Relaxed structures: F-43m TiCoSb(110) on P4/nmm ThOS(001)

2 cells of TiCoSb(110) on 3 of ThOS(001), with [1-10] along [100]; the film is strained by +1.9% and −3.9% in the plane and +1.3% along its normal. The learned potential PET-MAD placed the film on the substrate, for up to three pairs of terminations. DFT then relaxed up to 6 Å on each side of the interface, with the rest of the substrate held and the rest of the film rigid, and the same atoms of each slab alone.

The interface (22 Co, 24 O, 24 S, 22 Sb, 24 Th and 22 Ti atoms), relaxed in r2SCAN+rVV10:
138
Lattice="3.9669 0 0 0 11.9007 0 0 0 61.44" pbc="T T F"
S 1.977 0.004 6.62
S 1.977 3.97 6.62
S 1.977 7.937 6.62
Th 3.966 1.981 7.749
Th 3.966 5.948 7.749
Th 3.966 9.915 7.749
O 0.002 0 9.079
O 1.986 1.984 9.08
O 0.002 3.967 9.079
O 1.986 5.951 9.08
O 0.002 7.934 9.079
O 1.986 9.918 9.08
Th 1.984 0.002 10.421
Th 1.984 3.968 10.421
Th 1.984 7.935 10.421
S 0 1.983 11.507
S 0 5.95 11.507
S 0 9.917 11.507
S 1.983 0 13.383
S 1.983 3.967 13.383
S 1.983 7.934 13.383
Th 0 1.983 14.471
Th 0 5.95 14.471
Th 0 9.917 14.471
O 0 0 15.822
O 1.983 1.983 15.822
O 0 3.967 15.822
O 1.983 5.95 15.822
O 0 7.934 15.822
O 1.983 9.917 15.822
Th 1.983 0 17.173
Th 1.983 3.967 17.173
Th 1.983 7.934 17.173
S 0 1.983 18.26
S 0 5.95 18.26
S 0 9.917 18.26
S 1.983 0 20.137
S 1.983 3.967 20.137
S 1.983 7.934 20.137
Th 0 1.983 21.224
Th 0 5.95 21.224
Th 0 9.917 21.224
O 0 0 22.575
O 1.983 1.983 22.575
O 0 3.967 22.575
O 1.983 5.95 22.575
O 0 7.934 22.575
O 1.983 9.917 22.575
Th 1.983 0 23.926
Th 1.983 3.967 23.926
Th 1.983 7.934 23.926
S 0 1.983 25.013
S 0 5.95 25.013
S 0 9.917 25.013
S 1.983 0 26.89
S 1.983 3.967 26.89
S 1.983 7.934 26.89
Th 0 1.989 27.864
Th 0 5.951 27.919
Th 0 9.908 27.948
O 1.984 2.01 29.186
O 0 11.858 29.211
O 0 4.025 29.269
O 1.984 5.988 29.378
O 0 7.947 29.49
O 1.984 9.861 29.485
Th 1.984 0.085 30.544
Th 1.984 3.919 30.573
Th 1.984 7.866 30.712
S 0 2.013 31.533
S 0 5.712 32.027
S 0 10.806 32.293
Co 0 0.887 33.672
Ti 1.984 5.432 33.83
Ti 1.983 11.21 33.786
Sb 1.983 2.531 33.893
Co 0 6.857 33.92
Sb 1.984 8.409 33.89
Ti 0 2.481 35.936
Co 1.984 9.918 35.947
Sb 0 11.444 35.907
Co 1.984 3.964 35.96
Sb 0 5.467 35.968
Ti 0 8.408 35.95
Co 0 0.977 37.99
Sb 1.983 2.514 38.031
Ti 1.984 5.469 38.045
Co 0 6.934 38.029
Sb 1.983 8.47 38.034
Ti 1.984 11.412 38.014
Ti 3.966 2.498 40.115
Co 1.986 3.961 40.115
Sb 0.001 5.495 40.115
Ti 3.966 8.448 40.115
Co 1.986 9.911 40.115
Sb 0.001 11.445 40.115
Co 0.002 0.986 42.207
Sb 1.984 2.52 42.207
Ti 1.982 5.473 42.207
Co 0.002 6.936 42.207
Sb 1.984 8.47 42.207
Ti 1.982 11.424 42.207
Ti 3.966 2.498 44.298
Co 1.986 3.961 44.299
Sb 0.001 5.495 44.298
Ti 3.966 8.448 44.298
Co 1.986 9.911 44.299
Sb 0.001 11.445 44.298
Co 0.002 0.986 46.39
Sb 1.984 2.52 46.39
Ti 1.982 5.473 46.39
Co 0.002 6.936 46.39
Sb 1.984 8.47 46.39
Ti 1.982 11.424 46.39
Ti 3.966 2.498 48.482
Co 1.986 3.961 48.482
Sb 0.001 5.495 48.482
Ti 3.966 8.448 48.482
Co 1.986 9.911 48.482
Sb 0.001 11.445 48.482
Co 0.001 0.998 50.523
Ti 1.984 5.482 50.542
Co 0.001 6.949 50.523
Ti 1.984 11.433 50.542
Sb 1.983 2.533 50.584
Sb 1.983 8.483 50.584
Co 1.982 4.012 52.644
Sb 3.965 5.511 52.598
Co 1.982 9.963 52.644
Sb 3.965 11.461 52.598
Ti 0 2.517 52.713
Ti 0 8.467 52.713
Co 0 1.064 54.544
Co 0 7.015 54.544
Ti 1.981 5.563 54.628
Ti 1.981 11.514 54.628
Sb 1.981 2.65 54.907
Sb 1.981 8.6 54.907

The strained slab of F-43m TiCoSb(110) alone (22 Co, 22 Sb and 22 Ti atoms), relaxed in r2SCAN+rVV10:
66
Lattice="3.9669 0 0 0 11.9007 0 0 0 34.56" pbc="T T F"
Sb 1.982 2.708 6.643
Sb 1.982 8.659 6.643
Co 3.966 1.09 7.021
Ti 1.983 5.625 6.961
Co 3.966 7.04 7.021
Ti 1.983 11.575 6.961
Ti 3.966 2.515 8.852
Co 1.983 4.054 8.894
Ti 3.966 8.465 8.852
Co 1.983 10.004 8.895
Sb 3.966 5.519 8.978
Sb 3.966 11.469 8.978
Co 3.966 1.031 11.028
Sb 1.982 2.574 10.985
Ti 1.983 5.523 11.026
Co 3.966 6.982 11.028
Sb 1.982 8.524 10.985
Ti 1.983 11.474 11.026
Ti 3.965 2.539 13.097
Co 1.985 4.002 13.097
Sb 0 5.536 13.097
Ti 3.965 8.49 13.097
Co 1.985 9.953 13.097
Sb 0 11.486 13.097
Co 0.002 1.027 15.188
Sb 1.983 2.561 15.188
Ti 1.982 5.514 15.188
Co 0.002 6.977 15.188
Sb 1.983 8.511 15.188
Ti 1.982 11.465 15.188
Ti 3.965 2.539 17.28
Co 1.985 4.002 17.28
Sb 0 5.536 17.28
Ti 3.965 8.49 17.28
Co 1.985 9.953 17.28
Sb 0 11.486 17.28
Co 0.002 1.027 19.372
Sb 1.983 2.561 19.372
Ti 1.982 5.514 19.372
Co 0.002 6.977 19.372
Sb 1.983 8.511 19.372
Ti 1.982 11.465 19.372
Ti 3.965 2.539 21.463
Co 1.985 4.002 21.463
Sb 0 5.536 21.463
Ti 3.965 8.49 21.463
Co 1.985 9.953 21.463
Sb 0 11.486 21.463
Co 0 1.039 23.505
Ti 1.983 5.524 23.523
Co 0 6.99 23.505
Ti 1.983 11.474 23.523
Sb 1.982 2.574 23.566
Sb 1.982 8.524 23.566
Co 1.982 4.053 25.625
Sb 3.964 5.552 25.579
Co 1.982 10.004 25.625
Sb 3.964 11.502 25.579
Ti 3.966 2.558 25.694
Ti 3.966 8.508 25.694
Co 3.966 1.105 27.526
Co 3.966 7.056 27.526
Ti 1.98 5.604 27.609
Ti 1.98 11.555 27.609
Sb 1.98 2.691 27.888
Sb 1.98 8.642 27.888
